Relaxed structures from a DFT study of N2O adsorbed on fluorinated monoclinic ZrO2(-111), with 18.0 F per nm²

They can include metastable forms and reference structures, such as a clean host or a free molecule. Learned potentials proposed many of the starting structures, and made any amorphous part.

A slab (F48N2O49Zr36), relaxed in r2SCAN+rVV10 with the first 48 atoms held:
135
Lattice="11.9703 0 0 -4.9808 11.1149 0 0 0 28" pbc="T T F"
F 9.416 1.998 5.005
F 3.769 5.708 5.004
F -1.879 9.416 5
F 6.556 1.361 5.582
F 0.907 5.067 5.582
F 7.224 8.771 5.582
F 2.499 2.95 5.812
F 8.819 6.657 5.812
F 3.168 10.36 5.813
F -0.054 2.424 5.918
F 6.268 6.127 5.92
F 0.618 9.832 5.919
F 1.662 0.015 6.116
F 7.983 3.722 6.116
F 2.332 7.427 6.116
F 10.669 0.321 6.457
F 5.018 4.027 6.457
F -0.633 7.733 6.457
Zr 9.733 2.516 6.792
Zr 4.082 6.221 6.792
Zr -1.568 9.925 6.79
O 4.276 0.652 6.855
O -1.375 4.358 6.854
O 4.945 8.062 6.856
Zr 6.382 0.217 7.083
Zr 0.731 3.923 7.081
Zr 7.05 7.628 7.082
Zr 3.832 2.529 7.253
Zr -1.818 6.235 7.253
Zr 4.502 9.94 7.253
F 8.421 0.907 7.529
F 2.77 4.612 7.528
F -2.88 8.319 7.529
Zr 0.495 0.382 7.725
Zr 6.815 4.087 7.724
Zr 1.165 7.793 7.724
F 1.828 2.098 7.913
F 8.149 5.802 7.914
F 2.499 9.507 7.915
O 5.924 2.207 7.965
O 0.273 5.912 7.965
O 6.593 9.617 7.966
O -0.662 2.122 8.224
O 5.658 5.827 8.225
O 0.008 9.533 8.225
O 8.57 3.279 8.473
O 2.92 6.984 8.473
O -2.73 10.69 8.473
O 3.853 2.962 9.197
O -1.798 6.674 9.195
O 4.522 10.375 9.211
O 6.664 0.243 9.527
O 1.004 3.944 9.506
O 7.321 7.659 9.516
O 0.222 0.289 9.842
O 6.545 3.99 9.84
O 0.894 7.701 9.838
Zr 5.559 2.02 10.128
Zr -0.093 5.723 10.122
Zr 6.221 9.435 10.143
O 4.252 0.463 10.31
Zr -0.284 2.363 10.334
O -1.402 4.167 10.295
Zr 6.036 6.069 10.333
O 4.92 7.873 10.324
Zr 0.389 9.775 10.338
Zr 8.609 3.543 10.54
Zr 2.954 7.239 10.541
Zr -2.692 10.951 10.543
O 9.723 1.737 10.568
O 4.07 5.439 10.553
O -1.576 9.149 10.566
Zr 2.77 3.883 10.743
Zr -2.878 7.588 10.743
Zr 8.431 0.174 10.776
O 1.781 1.909 11.03
O 8.093 5.617 11.025
O 2.457 9.311 11.037
O 7.326 1.956 11.386
O 1.664 5.659 11.358
O -3.975 9.371 11.371
O 4.478 2.941 11.676
O -1.174 6.631 11.675
O 5.142 10.342 11.729
O -0.243 2.653 12.396
O 6.056 6.309 12.403
O 0.427 10.045 12.401
O 8.991 3.812 12.646
O 2.657 0.084 12.664
O 3.313 7.446 12.656
F 0.171 0.127 12.946
O 2.403 3.703 12.897
O -3.245 7.391 12.886
O 3.066 11.091 12.935
F 6.502 3.803 12.973
F 0.84 7.51 12.962
Zr 1.511 1.83 13.137
Zr 7.828 5.529 13.14
Zr 2.178 9.217 13.134
F 5.535 1.296 13.349
F 6.25 8.663 13.348
F -0.096 4.992 13.36
Zr 4.487 3.371 13.627
Zr -1.159 7.061 13.622
Zr 5.189 10.777 13.691
Zr 7.594 1.976 13.763
Zr 1.952 5.691 13.789
Zr -3.673 9.384 13.777
O 9.701 1.554 13.943
O 4.052 5.249 14.034
O -1.562 8.95 13.967
Zr -1.415 3.395 14.085
Zr 4.912 7.087 14.092
Zr -0.732 10.802 14.11
F 3.288 1.882 14.43
F -2.355 5.574 14.435
F 3.994 9.212 14.356
F 0.328 2.153 14.749
F 6.667 5.9 14.759
F 1.031 9.592 14.759
F 8.397 3.443 14.959
F 2.743 7.168 14.984
F 6.684 10.289 15.012
F -2.824 10.832 14.993
F 5.801 2.981 15.077
F 0.186 6.656 15.065
F 7.332 0.872 15.279
F 1.772 4.528 15.282
F 8.197 8.193 15.265
F 4.596 0.211 15.891
F -1.098 3.87 15.886
F 5.247 7.653 15.877
N 4.576 10.961 16.308
N 4.391 10.422 17.279
O 4.195 9.886 18.297

A slab (F48N2O49Zr36), relaxed in r2SCAN+rVV10 with the first 48 atoms held:
135
Lattice="11.9703 0 0 -4.9808 11.1149 0 0 0 28" pbc="T T F"
F 9.416 1.998 5.005
F 3.769 5.708 5.004
F -1.879 9.416 5
F 6.556 1.361 5.582
F 0.907 5.067 5.582
F 7.224 8.771 5.582
F 2.499 2.95 5.812
F 8.819 6.657 5.812
F 3.168 10.36 5.813
F -0.054 2.424 5.918
F 6.268 6.127 5.92
F 0.618 9.832 5.919
F 1.662 0.015 6.116
F 7.983 3.722 6.116
F 2.332 7.427 6.116
F 10.669 0.321 6.457
F 5.018 4.027 6.457
F -0.633 7.733 6.457
Zr 9.733 2.516 6.792
Zr 4.082 6.221 6.792
Zr -1.568 9.925 6.79
O 4.276 0.652 6.855
O -1.375 4.358 6.854
O 4.945 8.062 6.856
Zr 6.382 0.217 7.083
Zr 0.731 3.923 7.081
Zr 7.05 7.628 7.082
Zr 3.832 2.529 7.253
Zr -1.818 6.235 7.253
Zr 4.502 9.94 7.253
F 8.421 0.907 7.529
F 2.77 4.612 7.528
F -2.88 8.319 7.529
Zr 0.495 0.382 7.725
Zr 6.815 4.087 7.724
Zr 1.165 7.793 7.724
F 1.828 2.098 7.913
F 8.149 5.802 7.914
F 2.499 9.507 7.915
O 5.924 2.207 7.965
O 0.273 5.912 7.965
O 6.593 9.617 7.966
O -0.662 2.122 8.224
O 5.658 5.827 8.225
O 0.008 9.533 8.225
O 8.57 3.279 8.473
O 2.92 6.984 8.473
O -2.73 10.69 8.473
O 3.852 2.962 9.197
O -1.799 6.673 9.196
O 4.522 10.375 9.209
O 6.662 0.244 9.524
O 1.004 3.944 9.507
O 7.322 7.657 9.516
O 0.222 0.288 9.842
O 6.545 3.99 9.84
O 0.893 7.7 9.838
Zr 5.557 2.02 10.128
Zr -0.093 5.724 10.123
Zr 6.222 9.434 10.141
O 4.251 0.463 10.309
Zr -0.284 2.363 10.335
O -1.402 4.167 10.3
Zr 6.036 6.068 10.334
O 4.921 7.872 10.321
Zr 0.388 9.775 10.336
Zr 8.609 3.543 10.54
Zr 2.955 7.24 10.541
Zr -2.693 10.951 10.544
O 9.722 1.737 10.567
O 4.07 5.44 10.555
O -1.577 9.148 10.564
Zr 2.769 3.884 10.745
Zr -2.878 7.588 10.745
Zr 8.43 0.174 10.77
O 1.78 1.909 11.031
O 8.095 5.615 11.028
O 2.455 9.312 11.033
O 7.325 1.957 11.384
O 1.666 5.66 11.36
O -3.976 9.37 11.371
O 4.477 2.941 11.676
O -1.173 6.633 11.677
O 5.141 10.34 11.722
O -0.247 2.647 12.399
O 6.058 6.312 12.403
O 0.424 10.041 12.4
O 2.659 0.085 12.662
O 8.986 3.801 12.651
O 3.32 7.46 12.656
F 0.173 0.124 12.941
O 2.401 3.701 12.898
O -3.246 7.392 12.889
O 3.068 11.094 12.927
F 6.5 3.804 12.969
F 0.843 7.509 12.965
Zr 1.51 1.827 13.139
Zr 7.828 5.528 13.142
Zr 2.178 9.221 13.131
F 5.536 1.294 13.346
F 6.241 8.665 13.35
F -0.097 4.989 13.359
Zr 4.487 3.368 13.626
Zr -1.158 7.061 13.624
Zr 5.189 10.773 13.682
Zr 7.596 1.978 13.758
Zr 1.949 5.687 13.796
Zr -3.679 9.384 13.784
O 9.702 1.547 13.964
O 4.05 5.247 14.028
O -1.566 8.949 13.975
Zr -1.415 3.39 14.092
Zr 4.91 7.085 14.093
Zr -0.733 10.8 14.11
F 3.289 1.88 14.431
F -2.355 5.573 14.432
F 3.983 9.232 14.38
F 0.33 2.156 14.751
F 6.664 5.895 14.759
F 1.033 9.593 14.758
F 8.397 3.441 14.963
F 2.746 7.164 14.983
F 6.67 10.3 15.01
F -2.83 10.836 14.99
F 5.808 2.975 15.071
F 0.189 6.65 15.065
F 7.333 0.861 15.27
F 1.773 4.523 15.285
F 8.182 8.194 15.268
F 4.597 0.21 15.89
F -1.09 3.884 15.885
F 5.244 7.649 15.875
O 4.598 11.01 16.315
N 3.787 10.36 16.895
N 3.027 9.751 17.446
